Relaxed structures from a DFT study of Ni(CH2CHCH)Cp adsorbed on Ni-terminated δ-Ni2Si(100) (axes b < a < c)

They can include metastable forms and reference structures, such as a clean host or a free molecule. Learned potentials proposed many of the starting structures, and made any amorphous part.

A slab (C8H9Ni49Si24), relaxed in rev-vdW-DF2 with the first 32 atoms held:
90
Lattice="10.2355 0 0 -0.551 10.2207 0 0 0 22.5" pbc="T T F"
Ni 0.311 1.679 6
Ni 7.85 4.234 6
Ni 5.154 6.789 6
Ni 2.457 9.344 6
Ni 4.737 0.949 6.646
Ni 2.041 3.504 6.646
Ni 9.58 6.059 6.646
Ni 6.883 8.614 6.646
Si 9.008 0.055 6.872
Si 6.311 2.61 6.872
Si 3.615 5.165 6.872
Si 0.918 7.72 6.872
Si 2.542 1.332 7.232
Si -0.155 3.887 7.232
Si 7.384 6.443 7.232
Si 4.687 8.998 7.232
Ni 8.507 2.226 7.459
Ni 5.81 4.782 7.459
Ni 3.114 7.337 7.459
Ni 0.417 9.892 7.459
Ni 6.777 0.401 8.104
Ni 4.081 2.956 8.104
Ni 1.384 5.511 8.104
Ni 8.923 8.067 8.104
Ni 0.762 2.154 8.508
Ni 8.3 4.709 8.508
Ni 5.604 7.264 8.508
Ni 2.907 9.819 8.508
Ni 9.268 0.329 9.154
Ni 6.571 2.884 9.154
Ni 3.874 5.439 9.154
Ni 1.178 7.994 9.154
Si 4.99 1.222 9.34
Si 2.288 3.769 9.306
Si 7.144 8.885 9.302
Si 9.843 6.332 9.358
Si 6.063 5.036 9.745
Si 3.36 7.602 9.73
Si 8.742 2.49 9.782
Si 0.669 10.125 9.795
Ni 2.782 1.577 9.938
Ni 0.082 4.157 9.938
Ni 7.638 6.692 9.915
Ni 4.921 9.257 9.912
Ni 4.56 3.4 10.544
Ni 7.172 0.858 10.56
Ni 1.812 6.062 10.561
Ni 9.372 8.481 10.587
Ni 0.361 1.722 11.04
Ni 5.123 6.748 11.008
Ni 7.822 4.304 11.081
Ni 2.519 9.248 11.121
Ni 2.014 3.485 11.532
Ni 6.827 8.548 11.501
Ni 4.721 0.955 11.605
Ni 9.583 6.085 11.625
Si 8.971 0.014 11.928
Si 3.554 5.123 11.904
Si 6.267 2.558 12.133
Ni 8.509 2.233 12.213
Si 7.406 6.408 12.236
Si 4.663 9.03 12.214
Ni 0.427 9.894 12.235
Si 2.559 1.356 12.286
Si -0.158 3.911 12.273
Si 0.885 7.662 12.3
Ni 5.769 4.778 12.51
Ni 3.159 7.242 12.624
Ni 4.06 3.044 12.943
Ni 1.414 5.459 12.92
Ni 6.871 0.353 12.97
Ni 8.833 8.17 13.01
Ni 5.623 7.321 13.475
C 4.961 4.429 14.348
C 3.822 6.789 14.341
H 4.013 3.785 14.548
C 8.091 0.22 14.72
C 8.593 9.397 14.743
C 4.701 5.803 14.821
H 8.308 1.266 14.945
H 5.77 3.966 14.93
C 6.289 9.805 14.92
C 7.962 8.147 14.96
C 6.504 8.351 15.035
H 9.631 9.625 14.991
H 3.491 7.516 15.101
H 5.94 0.072 15.301
H 8.45 7.254 15.354
H 5.112 5.981 15.828
H 5.974 7.842 15.847

A slab (C8H9Ni49Si24), relaxed in rev-vdW-DF2 with the first 32 atoms held:
90
Lattice="10.2355 0 0 -0.551 10.2207 0 0 0 22.5" pbc="T T F"
Ni 0.311 1.679 6
Ni 7.85 4.234 6
Ni 5.154 6.789 6
Ni 2.457 9.344 6
Ni 4.737 0.949 6.646
Ni 2.041 3.504 6.646
Ni 9.58 6.059 6.646
Ni 6.883 8.614 6.646
Si 9.008 0.055 6.872
Si 6.311 2.61 6.872
Si 3.615 5.165 6.872
Si 0.918 7.72 6.872
Si 2.542 1.332 7.232
Si -0.155 3.887 7.232
Si 7.384 6.443 7.232
Si 4.687 8.998 7.232
Ni 8.507 2.226 7.459
Ni 5.81 4.782 7.459
Ni 3.114 7.337 7.459
Ni 0.417 9.892 7.459
Ni 6.777 0.401 8.104
Ni 4.081 2.956 8.104
Ni 1.384 5.511 8.104
Ni 8.923 8.067 8.104
Ni 0.762 2.154 8.508
Ni 8.3 4.709 8.508
Ni 5.604 7.264 8.508
Ni 2.907 9.819 8.508
Ni 9.268 0.329 9.154
Ni 6.571 2.884 9.154
Ni 3.874 5.439 9.154
Ni 1.178 7.994 9.154
Si 4.992 1.215 9.34
Si 2.283 3.764 9.309
Si 7.142 8.884 9.31
Si 9.834 6.329 9.372
Si 6.071 5.032 9.737
Si 8.739 2.493 9.79
Si 3.354 7.603 9.752
Si 0.658 10.138 9.779
Ni 2.786 1.578 9.939
Ni 7.634 6.692 9.936
Ni 4.927 9.261 9.922
Ni 0.075 4.15 9.96
Ni 4.585 3.373 10.535
Ni 1.773 6.031 10.535
Ni 7.188 0.864 10.559
Ni 9.349 8.496 10.586
Ni 0.365 1.738 11.037
Ni 5.156 6.752 10.994
Ni 7.805 4.316 11.103
Ni 2.528 9.341 11.059
Ni 2.024 3.49 11.542
Ni 6.822 8.56 11.512
Ni 4.745 0.96 11.606
Ni 9.589 6.045 11.651
Si 3.594 5.112 11.781
Si 8.973 0.027 12.012
Ni 8.526 2.25 12.219
Si 6.281 2.555 12.207
Si 0.856 7.684 12.174
Si 4.655 9.02 12.241
Ni 0.436 9.912 12.204
Si 2.576 1.36 12.291
Si -0.098 3.923 12.323
Si 7.377 6.432 12.277
Ni 3.125 7.302 12.401
Ni 5.741 4.781 12.531
Ni 4.068 3.027 12.938
Ni 6.847 0.318 12.955
Ni 1.596 5.527 12.996
Ni 8.864 8.142 12.986
Ni 5.495 7.194 13.482
C 3.012 6.408 14.156
C 4.8 4.534 14.326
H 4.015 3.697 14.545
C 4.197 5.834 14.696
H 2.567 7.153 14.837
C 8.235 9.258 14.778
C 6.847 9.752 14.778
H 9.093 9.914 14.927
H 5.659 4.287 14.966
C 8.234 7.854 14.965
C 6.015 8.582 15.09
C 6.838 7.432 15.165
H 7.18 0.477 15.294
H 9.082 7.265 15.317
H 5.004 8.673 15.491
H 4.462 6.177 15.709
H 6.591 6.504 15.679

A slab (C8H9Ni49Si24), relaxed in rev-vdW-DF2 with the first 32 atoms held:
90
Lattice="10.2355 0 0 -0.551 10.2207 0 0 0 22.5" pbc="T T F"
Ni 0.311 1.679 6
Ni 7.85 4.234 6
Ni 5.154 6.789 6
Ni 2.457 9.344 6
Ni 4.737 0.949 6.646
Ni 2.041 3.504 6.646
Ni 9.58 6.059 6.646
Ni 6.883 8.614 6.646
Si 9.008 0.055 6.872
Si 6.311 2.61 6.872
Si 3.615 5.165 6.872
Si 0.918 7.72 6.872
Si 2.542 1.332 7.232
Si -0.155 3.887 7.232
Si 7.384 6.443 7.232
Si 4.687 8.998 7.232
Ni 8.507 2.226 7.459
Ni 5.81 4.782 7.459
Ni 3.114 7.337 7.459
Ni 0.417 9.892 7.459
Ni 6.777 0.401 8.104
Ni 4.081 2.956 8.104
Ni 1.384 5.511 8.104
Ni 8.923 8.067 8.104
Ni 0.762 2.154 8.508
Ni 8.3 4.709 8.508
Ni 5.604 7.264 8.508
Ni 2.907 9.819 8.508
Ni 9.268 0.329 9.154
Ni 6.571 2.884 9.154
Ni 3.874 5.439 9.154
Ni 1.178 7.994 9.154
Si 2.289 3.759 9.237
Si 7.142 8.885 9.303
Si 4.994 1.222 9.377
Si 9.841 6.33 9.406
Si 3.34 7.61 9.729
Si 8.725 2.479 9.795
Si 6.066 5.015 9.774
Si 0.65 10.126 9.793
Ni 2.776 1.568 9.931
Ni 0.091 4.147 9.926
Ni 7.633 6.688 9.931
Ni 4.925 9.265 9.903
Ni 7.149 0.874 10.604
Ni 4.573 3.338 10.551
Ni 1.779 6.066 10.614
Ni 9.357 8.467 10.599
Ni 5.154 6.845 10.94
Ni 7.946 4.335 11.044
Ni 0.328 1.723 11.061
Ni 2.525 9.339 11.069
Ni 2.025 3.495 11.43
Ni 6.86 8.572 11.505
Ni 4.697 0.991 11.664
Si 3.652 5.173 11.715
Ni 9.645 6.039 11.711
Si 8.967 0.038 12.015
Ni 8.466 2.26 12.239
Ni 5.834 4.79 12.216
Si 4.686 9.057 12.201
Ni 0.424 9.886 12.227
Si 2.516 1.369 12.273
Si -0.09 3.874 12.279
Si 7.427 6.448 12.288
Si 0.882 7.664 12.262
Si 6.2 2.547 12.355
Ni 3.136 7.324 12.48
Ni 3.908 3.167 12.937
Ni 6.855 0.312 13.032
Ni 1.72 5.31 13.049
Ni 8.857 8.161 13.021
Ni 5.447 7.207 13.402
C 3.728 6.928 14.326
H 4.026 4.035 14.472
C 2.951 4.423 14.52
C 2.88 5.844 14.754
C 8.468 9.199 14.839
C 7.373 10.195 14.845
H 3.515 7.824 14.938
C 7.889 7.912 14.937
C 6.414 8.04 14.996
C 6.148 9.495 14.953
H 8.08 1.011 15.147
H 9.49 9.453 15.126
H 2.318 3.806 15.16
H 8.407 7.018 15.289
H 5.211 9.932 15.302
H 2.117 6.135 15.492
H 5.923 7.482 15.804

A slab (C8H9Ni49Si24), relaxed in rev-vdW-DF2 with the first 32 atoms held:
90
Lattice="10.2355 0 0 -0.551 10.2207 0 0 0 22.5" pbc="T T F"
Ni 0.311 1.679 6
Ni 7.85 4.234 6
Ni 5.154 6.789 6
Ni 2.457 9.344 6
Ni 4.737 0.949 6.646
Ni 2.041 3.504 6.646
Ni 9.58 6.059 6.646
Ni 6.883 8.614 6.646
Si 9.008 0.055 6.872
Si 6.311 2.61 6.872
Si 3.615 5.165 6.872
Si 0.918 7.72 6.872
Si 2.542 1.332 7.232
Si -0.155 3.887 7.232
Si 7.384 6.443 7.232
Si 4.687 8.998 7.232
Ni 8.507 2.226 7.459
Ni 5.81 4.782 7.459
Ni 3.114 7.337 7.459
Ni 0.417 9.892 7.459
Ni 6.777 0.401 8.104
Ni 4.081 2.956 8.104
Ni 1.384 5.511 8.104
Ni 8.923 8.067 8.104
Ni 0.762 2.154 8.508
Ni 8.3 4.709 8.508
Ni 5.604 7.264 8.508
Ni 2.907 9.819 8.508
Ni 9.268 0.329 9.154
Ni 6.571 2.884 9.154
Ni 3.874 5.439 9.154
Ni 1.178 7.994 9.154
Si 2.284 3.755 9.255
Si 7.137 8.888 9.316
Si 5.001 1.215 9.364
Si 9.833 6.335 9.354
Si 6.063 5.048 9.718
Si 3.364 7.607 9.704
Si 8.729 2.491 9.806
Si 0.666 10.126 9.802
Ni 2.79 1.569 9.942
Ni 0.078 4.146 9.927
Ni 7.632 6.695 9.957
Ni 4.916 9.259 9.958
Ni 7.182 0.86 10.539
Ni 4.61 3.374 10.566
Ni 1.782 6.07 10.583
Ni 9.345 8.498 10.573
Ni 5.136 6.788 10.968
Ni 0.338 1.706 11.065
Ni 7.747 4.315 11.132
Ni 2.531 9.227 11.136
Ni 2.012 3.472 11.468
Ni 6.855 8.598 11.515
Ni 4.73 0.96 11.632
Ni 9.605 6.029 11.613
Si 3.588 5.127 11.672
Si 8.973 0.007 12.132
Ni 8.472 2.229 12.226
Si 6.231 2.596 12.23
Si 0.942 7.642 12.204
Ni 0.419 9.857 12.24
Si 2.536 1.313 12.269
Si -0.166 3.873 12.254
Si 7.424 6.432 12.291
Si 4.646 9.024 12.29
Ni 5.682 4.841 12.581
Ni 3.239 7.181 12.662
Ni 3.951 3.072 12.938
Ni 6.847 0.352 12.966
Ni 1.511 5.386 12.951
Ni 8.95 8.065 12.971
Ni 5.674 7.301 13.424
C 7.459 7.438 14.282
C 4.669 4.77 14.547
C 4.242 6.187 14.499
C 2.772 6.192 14.615
C 7.298 10.014 14.597
C 3.491 3.951 14.738
C 7.981 8.7 14.7
C 2.327 4.824 14.771
H 7.832 6.582 14.868
H 8.461 0.602 15.019
H 5.634 4.495 14.984
H 4.815 6.919 15.124
H 2.235 7.034 15.056
H 6.298 10.008 15.084
H 3.507 2.998 15.279
H 1.411 4.538 15.293
H 8.744 8.66 15.495

A slab (C8H9Ni49Si24), relaxed in rev-vdW-DF2 with the first 32 atoms held:
90
Lattice="10.2355 0 0 -0.551 10.2207 0 0 0 22.5" pbc="T T F"
Ni 0.311 1.679 6
Ni 7.85 4.234 6
Ni 5.154 6.789 6
Ni 2.457 9.344 6
Ni 4.737 0.949 6.646
Ni 2.041 3.504 6.646
Ni 9.58 6.059 6.646
Ni 6.883 8.614 6.646
Si 9.008 0.055 6.872
Si 6.311 2.61 6.872
Si 3.615 5.165 6.872
Si 0.918 7.72 6.872
Si 2.542 1.332 7.232
Si -0.155 3.887 7.232
Si 7.384 6.443 7.232
Si 4.687 8.998 7.232
Ni 8.507 2.226 7.459
Ni 5.81 4.782 7.459
Ni 3.114 7.337 7.459
Ni 0.417 9.892 7.459
Ni 6.777 0.401 8.104
Ni 4.081 2.956 8.104
Ni 1.384 5.511 8.104
Ni 8.923 8.067 8.104
Ni 0.762 2.154 8.508
Ni 8.3 4.709 8.508
Ni 5.604 7.264 8.508
Ni 2.907 9.819 8.508
Ni 9.268 0.329 9.154
Ni 6.571 2.884 9.154
Ni 3.874 5.439 9.154
Ni 1.178 7.994 9.154
Si 4.99 1.218 9.34
Si 2.296 3.778 9.309
Si 7.129 8.87 9.309
Si 9.836 6.327 9.371
Si 8.743 2.5 9.737
Si 6.064 5.028 9.79
Si 3.346 7.591 9.779
Si 0.671 10.147 9.751
Ni 2.793 1.586 9.921
Ni 0.081 4.15 9.937
Ni 4.92 9.255 9.939
Ni 7.633 6.687 9.96
Ni 7.168 0.928 10.536
Ni 9.421 8.483 10.534
Ni 4.521 3.391 10.558
Ni 1.79 5.961 10.585
Ni 0.275 1.679 10.994
Ni 5.209 6.846 11.037
Ni 7.934 4.192 11.104
Ni 2.45 9.416 11.059
Ni 1.991 3.441 11.511
Ni 6.87 8.597 11.542
Ni 4.749 0.958 11.607
Ni 9.564 6.068 11.65
Si 8.957 0.031 11.781
Si 3.588 5.13 12.011
Si 2.567 1.301 12.24
Si 6.26 2.577 12.207
Ni 5.833 4.802 12.218
Ni 3.132 7.357 12.203
Si 0.885 7.657 12.171
Si -0.164 3.88 12.278
Si 7.416 6.502 12.323
Si 4.713 9.034 12.291
Ni 0.382 9.902 12.402
Ni 8.513 2.157 12.534
Ni 6.85 0.393 12.939
Ni 3.995 3.023 12.955
Ni 1.46 5.459 12.985
Ni 8.928 8.279 12.996
Ni 0.704 2.045 13.483
C -0.504 9.737 14.156
C 8.318 1.203 14.328
H 7.524 0.375 14.546
C 9.649 0.67 14.696
C 3.187 3.551 14.775
C 2.602 4.905 14.774
H 0.265 9.331 14.837
H 3.2 5.804 14.927
H 8.026 2.048 14.969
C 1.202 4.81 14.963
C 2.075 2.644 15.088
C 0.873 3.389 15.164
H 4.145 3.398 15.292
H 0.556 5.617 15.313
H 2.232 1.641 15.486
H 9.98 0.953 15.708
H -0.033 3.085 15.687
